Relaxed structures: bilayer Ta2PtSe6

The layers stand free in vacuum.

The bilayer (2 Pt, 12 Se and 4 Ta atoms), relaxed in r2SCAN+rVV10:
18
Lattice="3.3883 0 0 -1.6942 9.4891 0 0 0 25.92" pbc="T T F"
Se 1.694 7.968 7.911
Se 0 2.003 8.451
Se 1.694 4.881 8.477
Ta 0 6.655 9.396
Pt 1.694 9.473 9.848
Ta 1.694 2.806 10.271
Se 0 4.579 11.198
Se 1.694 7.441 11.225
Se 0 1.511 11.766
Se 0 8.987 14.154
Se 1.694 3.057 14.695
Se 0 5.919 14.722
Ta 1.694 7.692 15.649
Pt 1.694 1.025 16.072
Ta 0 3.843 16.524
Se 1.694 5.617 17.443
Se 0 8.495 17.469
Se 1.694 2.53 18.009

One layer alone (1 Pt, 6 Se and 2 Ta atoms), relaxed in r2SCAN+rVV10:
9
Lattice="3.3883 0 0 -1.6942 9.4891 0 0 0 25.92" pbc="T T F"
Se 0 9.004 14.147
Se 1.694 3.05 14.701
Se 0 5.917 14.723
Ta 1.694 7.694 15.637
Pt 1.694 1.023 16.082
Ta 0 3.841 16.527
Se 1.694 5.618 17.441
Se 0 8.485 17.463
Se 1.694 2.531 18.017
